Relaxed structures: I41/amd Sn(100) on I41/amd Mo2N(001)

6 cells of Sn(100) on 6 of Mo2N(001), with [001] along [120]; the film is strained by +1.6% and −4.1% in the plane and +1.5% along its normal. The learned potential PET-MAD placed the film on the substrate, for up to three pairs of terminations. DFT then relaxed up to 6 Å on each side of the interface, with the rest of the substrate held and the rest of the film rigid, and the same atoms of each slab alone.

The interface (Mo72N36Sn48), relaxed in r2SCAN+rVV10:
156
Lattice="4.2552 8.5105 0 -8.5105 8.5105 0 0 0 35.84" pbc="T T F"
N -0.026 2.052 7.119
N -4.282 6.308 7.119
N -0.026 6.308 7.119
N -4.282 10.563 7.119
N -0.026 10.563 7.119
N -4.282 14.818 7.119
Mo -2.152 2.256 7.414
Mo -6.408 6.511 7.414
Mo -2.152 6.511 7.414
Mo 2.103 6.511 7.414
Mo -6.408 10.767 7.414
Mo -2.152 10.767 7.414
Mo -0.014 4.224 7.462
Mo -4.269 8.479 7.462
Mo -0.014 8.479 7.462
Mo -4.269 12.735 7.462
Mo -0.014 12.735 7.462
Mo -4.269 16.99 7.462
Mo -2.151 4.263 9.171
Mo 2.104 4.263 9.171
Mo -6.406 8.518 9.171
Mo -2.151 8.518 9.171
Mo 2.104 8.518 9.171
Mo -2.151 12.773 9.171
Mo -0.03 2.08 9.289
Mo -4.285 6.335 9.289
Mo -0.03 6.335 9.289
Mo -4.285 10.59 9.289
Mo -0.029 10.59 9.289
Mo -4.285 14.845 9.289
N -2.166 6.362 9.411
N 2.089 6.362 9.411
N -6.421 10.617 9.411
N -2.166 10.617 9.411
N 2.089 10.617 9.411
N -2.166 14.873 9.411
Mo -0.034 4.277 11.216
Mo -4.289 8.533 11.216
Mo -0.034 8.533 11.216
Mo 4.221 8.533 11.216
Mo -4.289 12.788 11.216
Mo -0.034 12.788 11.216
N -2.178 4.256 11.297
N 2.077 4.256 11.297
N -6.433 8.511 11.297
N -2.178 8.511 11.297
N 2.077 8.511 11.297
N -2.178 12.767 11.297
Mo -2.111 2.131 11.481
Mo -6.366 6.386 11.481
Mo -2.111 6.386 11.481
Mo 2.145 6.386 11.481
Mo -6.366 10.641 11.481
Mo -2.111 10.641 11.481
Mo -0.028 2.126 13.11
Mo -4.277 6.385 13.115
Mo 0.008 6.385 13.102
Mo -4.252 10.636 13.113
Mo -0.013 10.638 13.115
Mo -4.276 14.899 13.11
N -4.242 4.257 13.315
N 0.011 4.255 13.327
N -4.248 8.51 13.332
N 0.012 8.507 13.346
N -4.25 12.768 13.312
Mo -2.102 4.244 13.385
N -8.502 8.516 13.35
Mo -6.376 8.502 13.38
Mo -2.101 8.511 13.38
Mo 2.145 8.507 13.363
Mo -6.372 12.774 13.389
Mo -2.111 12.757 13.376
N 0.001 2.122 15.172
N -4.256 6.383 15.181
N 0.008 6.372 15.154
N -4.247 10.628 15.172
Mo -2.114 10.642 15.226
N 0.007 10.618 15.194
N -4.259 14.91 15.185
Mo -2.14 2.14 15.271
Mo -6.399 6.399 15.258
Mo -2.121 6.381 15.306
Mo 2.141 6.365 15.254
Mo -6.374 10.646 15.308
Mo -4.207 4.235 15.423
Mo -4.214 12.781 15.418
Mo 0.058 4.255 15.463
Mo -8.421 8.527 15.508
Mo -4.215 8.505 15.473
Mo 0.026 8.49 15.501
Mo -2.12 4.22 17.192
Mo 0.012 6.37 17.236
Mo -6.306 8.486 17.239
Mo -2.131 8.54 17.219
N -2.128 10.626 17.247
Mo -4.276 10.713 17.247
Mo -6.306 12.798 17.187
Mo -2.084 12.767 17.173
N -2.044 2.131 17.303
Mo 0.085 2.155 17.251
Mo -4.124 6.294 17.256
N -6.284 6.405 17.279
N 2.145 6.375 17.292
Mo 2.173 8.506 17.262
Mo 0.05 10.64 17.281
Mo -4.201 14.866 17.268
N -2.041 6.346 17.361
N -6.362 10.687 17.361
Sn -3.879 12.748 19.372
Sn -0.245 12.752 19.363
Sn -1.387 3.875 19.892
Sn 1.569 4.55 19.924
Sn -6.587 7.082 19.921
Sn -3.363 7.227 19.897
Sn 3.183 7.317 19.854
Sn -4.929 9.741 19.888
Sn 1.299 9.65 19.87
Sn -1.663 9.838 19.875
Sn 0.568 1.422 19.961
Sn -0.338 6.986 19.985
Sn -0.54 12.51 22.432
Sn -3.51 12.99 22.445
Sn 0.094 1.212 22.798
Sn 1.605 3.977 22.773
Sn -1.407 4.475 22.758
Sn -3.438 6.738 22.781
Sn 3.078 6.813 22.768
Sn 0.109 7.253 22.802
Sn -6.364 7.457 22.832
Sn -1.919 9.563 22.803
Sn -4.846 10.249 22.772
Sn 1.384 10.157 22.775
Sn 0.347 1.593 25.689
Sn -1.559 4.033 25.686
Sn 1.766 4.43 25.689
Sn -6.523 6.87 25.686
Sn -0.14 6.87 25.686
Sn -3.199 7.267 25.689
Sn 3.184 7.267 25.689
Sn -5.105 9.707 25.686
Sn 1.278 9.707 25.686
Sn -1.78 10.104 25.689
Sn -3.686 12.543 25.686
Sn -0.362 12.941 25.689
Sn 0.228 1.23 28.66
Sn 1.646 4.067 28.66
Sn -1.436 4.41 28.657
Sn -3.318 6.903 28.66
Sn 3.064 6.903 28.66
Sn -6.401 7.247 28.657
Sn -0.018 7.247 28.657
Sn -1.9 9.74 28.66
Sn -4.982 10.084 28.657
Sn 1.4 10.084 28.657
Sn -0.482 12.577 28.66
Sn -3.564 12.921 28.657

The strained slab of I41/amd Sn(100) alone (Sn48), relaxed in r2SCAN+rVV10:
48
Lattice="4.2552 8.5105 0 -8.5105 8.5105 0 0 0 22.4" pbc="T T F"
Sn 0.349 1.288 6.827
Sn 1.767 4.125 6.827
Sn -1.371 4.302 6.824
Sn -3.198 6.962 6.826
Sn 3.186 6.962 6.826
Sn -6.336 7.136 6.824
Sn 0.048 7.139 6.824
Sn -1.779 9.799 6.826
Sn -4.918 9.973 6.824
Sn 1.466 9.976 6.825
Sn -0.361 12.636 6.826
Sn -3.5 12.81 6.824
Sn 0.387 1.433 9.733
Sn -1.408 4.157 9.731
Sn 1.805 4.27 9.733
Sn -6.373 6.993 9.731
Sn 0.01 6.994 9.731
Sn -3.159 7.107 9.733
Sn 3.224 7.107 9.733
Sn -4.955 9.83 9.731
Sn 1.429 9.831 9.731
Sn -1.741 9.944 9.732
Sn -3.536 12.666 9.731
Sn -0.322 12.781 9.733
Sn 0.444 1.575 12.683
Sn -1.462 4.014 12.68
Sn 1.862 4.412 12.683
Sn -6.426 6.851 12.68
Sn -0.044 6.851 12.68
Sn -3.102 7.249 12.683
Sn 3.281 7.248 12.683
Sn -5.008 9.688 12.68
Sn 1.375 9.688 12.68
Sn -1.684 10.085 12.683
Sn -3.589 12.525 12.68
Sn -0.265 12.922 12.683
Sn 0.324 1.211 15.654
Sn 1.743 4.048 15.654
Sn -1.34 4.391 15.651
Sn -3.222 6.885 15.654
Sn 3.161 6.885 15.654
Sn -6.304 7.228 15.651
Sn 0.079 7.228 15.651
Sn -1.803 9.722 15.654
Sn -4.886 10.065 15.651
Sn 1.497 10.065 15.651
Sn -0.385 12.558 15.654
Sn -3.467 12.902 15.651
